Relaxed structures: P63/mmc Er(0001) on Imma Zn2SnO4(101) [spinel (111)]

6 cells of Er(0001) on 2 of Zn2SnO4(101), with [1-100] along [1-1-1]; the film is strained by +0.9% and −1.7% in the plane and +0.4% along its normal. The learned potential PET-MAD placed the film on the substrate, for up to three pairs of terminations. DFT then relaxed up to 6 Å on each side of the interface, with the rest of the substrate held and the rest of the film rigid, and the same atoms of each slab alone.

The interface (30 Er, 80 O, 20 Sn and 40 Zn atoms), relaxed in r2SCAN+rVV10:
170
Lattice="-2.939 5.3651 0 -9.2958 -5.3651 0 0 0 51.2" pbc="T T F"
Zn -8.636 -0.339 6.76
Zn -8.955 -3.844 7.595
O -7.394 0.719 7.642
Zn -5.716 1.658 7.572
O -8.888 -1.935 7.677
O -10.181 0.592 7.652
O -4.175 0.649 7.781
O -1.223 0.619 7.818
O -5.74 3.475 7.764
O -5.854 -1.99 7.913
O -2.545 3.327 7.852
Zn -4.16 4.213 8.739
Sn -4.255 -1.083 8.853
Sn -2.668 1.545 8.857
Sn -8.783 1.63 8.932
Sn -10.418 -1.152 8.95
Zn -7.268 -1.124 9.099
O -8.858 -0.188 9.989
O -10.462 -2.86 10.099
O -7.276 -2.903 10.116
O -11.836 -0.321 10.109
O -5.735 -0.325 10.128
O -2.789 -0.178 10.06
O -7.302 2.487 10.086
O -4.04 2.52 10.072
Zn -8.883 -3.858 10.738
Zn -5.608 1.558 10.706
Zn -5.777 -1.985 11.39
Zn -2.704 3.379 11.352
Zn -8.966 -0.125 12.079
Zn -2.848 -0.125 12.079
O -8.915 -3.779 12.698
O -10.571 -1.108 12.687
O -7.317 -1.101 12.692
O -4.454 -1.108 12.687
O -5.736 1.586 12.698
O -8.874 1.756 12.687
O -2.757 1.756 12.687
O -4.139 4.264 12.692
Zn -10.49 -2.845 13.846
Sn -7.432 -2.845 13.846
Sn -11.96 -0.163 13.846
Sn -5.843 -0.163 13.846
Zn -7.312 2.52 13.846
Sn -4.253 2.52 13.846
O -8.928 -2.082 15.005
O -5.949 -1.912 14.994
O -10.485 0.775 15
O -7.231 0.782 15.005
O -4.368 0.775 15
O -1.114 0.782 15.005
O -5.75 3.283 15.005
O -2.77 3.453 14.994
Zn -8.837 -0.201 15.613
Zn -2.72 -0.201 15.613
Zn -9.027 -3.712 16.308
Zn -5.848 1.653 16.308
Zn -6.038 -1.859 17.002
Zn -2.86 3.506 17.002
O -10.508 -2.835 17.615
O -7.644 -2.842 17.61
O -8.927 -0.148 17.621
O -2.809 -0.148 17.621
O -12.065 0.022 17.61
O -5.947 0.022 17.61
O -7.329 2.53 17.615
O -4.466 2.523 17.61
Sn -9.033 -1.897 18.769
Zn -10.502 0.786 18.769
Sn -7.444 0.786 18.769
Zn -4.385 0.786 18.769
Sn -1.326 0.786 18.769
Sn -5.854 3.468 18.769
O -9.139 -3.646 19.917
O -10.421 -0.952 19.928
O -7.558 -0.959 19.923
O -4.304 -0.952 19.928
O -8.94 1.549 19.928
O -2.822 1.549 19.928
O -5.96 1.719 19.917
O -4.379 4.406 19.923
Zn -5.91 -1.935 20.536
Zn -2.731 3.43 20.536
Zn -9.039 -0.081 21.231
Zn -2.921 -0.081 21.231
Zn -9.229 -3.593 21.925
Zn -6.05 1.772 21.925
O -5.999 -1.882 22.544
O -9.137 -1.712 22.534
O -3.02 -1.712 22.534
O -10.52 0.796 22.538
O -7.656 0.789 22.534
O -4.402 0.796 22.538
O -1.538 0.789 22.534
O -2.821 3.483 22.544
Sn -10.634 -0.949 23.692
Zn -7.575 -0.949 23.692
Sn -4.516 -0.949 23.692
Sn -9.044 1.734 23.692
Sn -2.927 1.734 23.692
Zn -4.397 4.417 23.692
O -10.748 -2.693 24.847
O -9.151 -0.015 24.84
O -3.033 -0.015 24.84
O -7.57 2.672 24.847
O -7.494 -2.686 24.851
O -12.13 -0.185 24.851
O -6.013 -0.185 24.851
O -4.316 2.679 24.851
Zn -5.918 1.696 25.367
Zn -9.087 -3.677 25.47
Zn -6.129 -1.836 26.127
Zn -2.932 3.626 26.164
Zn -3.003 0.035 26.829
Zn -9.208 0.088 26.851
O -4.625 -0.937 27.287
O -7.533 -0.879 27.378
O -5.944 1.824 27.364
O -2.979 1.944 27.413
O -9.115 -3.792 27.501
O -6.29 -3.431 27.518
O -10.704 -1.006 27.632
O -4.264 4.525 27.605
Zn -10.651 -2.868 28.362
Sn -5.972 0.058 28.428
Zn -7.54 2.662 28.427
Sn -4.483 2.721 28.586
Sn -7.732 -2.517 28.705
Sn -12.028 -0.032 28.87
O -5.949 -1.637 29.538
O -4.554 0.958 29.638
O -7.397 0.878 29.651
O -6.021 3.381 29.694
O -3.021 3.505 29.86
O -0.94 1.267 30.065
O -10.569 0.339 30.303
Zn -3.556 -0.39 30.775
Er -8.637 -0.261 30.959
Zn -6.28 1.906 31.101
Zn -5.865 -1.968 31.438
Er -2.22 2.293 31.459
Er -8.347 -3.781 31.943
O -9.678 -2.036 32.174
Er -5.059 3.892 33.04
Er -4.962 0.234 33.231
Er -7.965 2.072 33.551
Er -9.846 -1.364 34.273
Er -0.644 0.268 35.481
Er -3.592 2.108 35.572
Er -7.106 -3.33 35.843
Er -3.709 -1.527 35.891
Er -6.821 0.166 35.874
Er -7.741 -1.489 38.434
Er -10.76 0.299 38.434
Er -4.642 0.299 38.434
Er -7.661 2.087 38.434
Er -1.544 2.087 38.434
Er -4.562 3.876 38.434
Er -6.777 -3.307 41.334
Er -9.796 -1.519 41.334
Er -3.679 -1.519 41.334
Er -6.698 0.269 41.334
Er -0.58 0.269 41.334
Er -3.599 2.058 41.334
Er -7.74 -1.5 44.114
Er -10.759 0.289 44.114
Er -4.642 0.289 44.114
Er -7.66 2.077 44.114
Er -1.543 2.077 44.114
Er -4.562 3.865 44.114

The slab of Imma Zn2SnO4(101) [spinel (111)] alone (80 O, 20 Sn and 40 Zn atoms), relaxed in r2SCAN+rVV10:
140
Lattice="-2.939 5.3651 0 -9.2958 -5.3651 0 0 0 38.4" pbc="T T F"
Zn -8.636 -0.339 7.186
Zn -8.955 -3.844 8.021
Zn -5.716 1.658 7.998
O -8.888 -1.935 8.104
O -10.181 0.592 8.078
O -7.394 0.719 8.068
O -4.175 0.649 8.207
O -1.223 0.619 8.244
O -5.74 3.475 8.19
O -5.854 -1.99 8.339
O -2.545 3.327 8.278
Zn -4.16 4.213 9.165
Sn -4.255 -1.083 9.28
Sn -2.668 1.545 9.283
Sn -10.418 -1.152 9.376
Sn -8.783 1.63 9.358
Zn -7.268 -1.124 9.525
O -8.858 -0.188 10.416
O -10.462 -2.86 10.525
O -7.276 -2.903 10.543
O -11.836 -0.321 10.535
O -2.789 -0.178 10.486
O -7.302 2.487 10.512
O -4.04 2.52 10.498
O -5.735 -0.325 10.555
Zn -5.608 1.558 11.132
Zn -8.883 -3.858 11.164
Zn -5.777 -1.985 11.816
Zn -2.704 3.379 11.778
Zn -8.966 -0.125 12.505
Zn -2.848 -0.125 12.505
O -8.915 -3.779 13.124
O -10.571 -1.108 13.114
O -7.317 -1.101 13.118
O -4.454 -1.108 13.114
O -5.736 1.586 13.124
O -8.874 1.756 13.114
O -2.757 1.756 13.114
O -4.139 4.264 13.118
Zn -10.49 -2.845 14.272
Sn -7.432 -2.845 14.272
Sn -11.96 -0.163 14.272
Sn -5.843 -0.163 14.272
Zn -7.312 2.52 14.272
Sn -4.253 2.52 14.272
O -8.928 -2.082 15.431
O -5.949 -1.912 15.42
O -10.485 0.775 15.427
O -7.231 0.782 15.431
O -4.368 0.775 15.427
O -1.114 0.782 15.431
O -5.75 3.283 15.431
O -2.77 3.453 15.42
Zn -8.837 -0.201 16.039
Zn -2.72 -0.201 16.039
Zn -9.027 -3.712 16.734
Zn -5.848 1.653 16.734
Zn -6.038 -1.859 17.428
Zn -2.86 3.506 17.428
O -10.508 -2.835 18.041
O -7.644 -2.842 18.037
O -8.927 -0.148 18.048
O -2.809 -0.148 18.048
O -12.065 0.022 18.037
O -5.947 0.022 18.037
O -7.329 2.53 18.041
O -4.466 2.523 18.037
Sn -9.033 -1.897 19.195
Zn -10.502 0.786 19.195
Sn -7.444 0.786 19.195
Zn -4.385 0.786 19.195
Sn -1.326 0.786 19.195
Sn -5.854 3.468 19.195
O -9.139 -3.646 20.343
O -7.558 -0.959 20.35
O -5.96 1.719 20.343
O -4.379 4.406 20.35
O -10.421 -0.952 20.354
O -4.304 -0.952 20.354
O -8.94 1.549 20.354
O -2.822 1.549 20.354
Zn -5.91 -1.935 20.962
Zn -2.731 3.43 20.962
Zn -9.039 -0.081 21.657
Zn -2.921 -0.081 21.657
Zn -9.229 -3.593 22.352
Zn -6.05 1.772 22.352
O -5.999 -1.882 22.971
O -9.137 -1.712 22.96
O -3.02 -1.712 22.96
O -10.52 0.796 22.964
O -7.656 0.789 22.96
O -4.402 0.796 22.964
O -1.538 0.789 22.96
O -2.821 3.483 22.971
Sn -10.634 -0.949 24.119
Zn -7.575 -0.949 24.119
Sn -4.516 -0.949 24.119
Sn -9.044 1.734 24.119
Sn -2.927 1.734 24.119
Zn -4.397 4.417 24.119
O -10.748 -2.693 25.273
O -7.494 -2.686 25.277
O -12.13 -0.185 25.277
O -6.013 -0.185 25.277
O -9.151 -0.015 25.266
O -3.033 -0.015 25.266
O -7.57 2.672 25.273
O -4.316 2.679 25.277
Zn -9.101 -3.676 25.949
Zn -5.914 1.701 25.873
Zn -6.169 -1.815 26.57
Zn -2.875 3.559 26.609
Zn -9.274 0.012 27.248
Zn -3.059 0.061 27.216
O -9.165 -3.612 27.939
O -6.218 -3.47 27.851
O -10.845 -0.939 27.906
O -7.589 -0.918 27.889
O -4.665 -0.892 27.855
O -3.042 1.889 27.864
O -4.421 4.435 27.876
O -6.022 1.757 27.967
Zn -4.672 -2.677 28.874
Sn -6.099 -0.055 29.023
Sn -4.467 2.719 29.006
Sn -9.279 -5.345 29.126
Sn -7.686 -2.707 29.127
Zn -10.727 -2.65 29.242
O -6.093 -1.792 30.061
O -3.048 3.601 30.121
O -7.768 -4.443 30.197
O -9.142 -1.901 30.215
O -1.429 0.938 30.169
Zn -3.003 0.034 30.337
O -7.478 0.874 30.307
O -4.703 0.981 30.298
O -5.995 3.49 30.277
Zn -9.151 -0.077 30.365
Zn -6.231 1.905 31.236

The strained slab of P63/mmc Er(0001) alone (30 Er atoms), relaxed in r2SCAN+rVV10:
30
Lattice="-2.939 5.3651 0 -9.2958 -5.3651 0 0 0 25.6" pbc="T T F"
Er -7.546 -1.472 7.318
Er -10.565 0.316 7.316
Er -4.447 0.316 7.319
Er -7.466 2.104 7.316
Er -1.349 2.105 7.319
Er -4.367 3.892 7.316
Er -6.597 -3.278 10.03
Er -9.616 -1.489 10.031
Er -3.498 -1.49 10.03
Er -6.517 0.299 10.031
Er -0.4 0.299 10.03
Er -3.419 2.087 10.032
Er -7.562 -1.464 12.809
Er -10.581 0.324 12.809
Er -4.463 0.324 12.809
Er -7.482 2.113 12.809
Er -1.365 2.113 12.809
Er -4.383 3.901 12.809
Er -6.598 -3.282 15.709
Er -9.617 -1.494 15.709
Er -3.5 -1.494 15.709
Er -6.518 0.295 15.709
Er -0.401 0.295 15.709
Er -3.42 2.083 15.709
Er -7.561 -1.474 18.489
Er -10.58 0.314 18.489
Er -4.462 0.314 18.489
Er -7.481 2.102 18.489
Er -1.364 2.102 18.489
Er -4.383 3.891 18.489
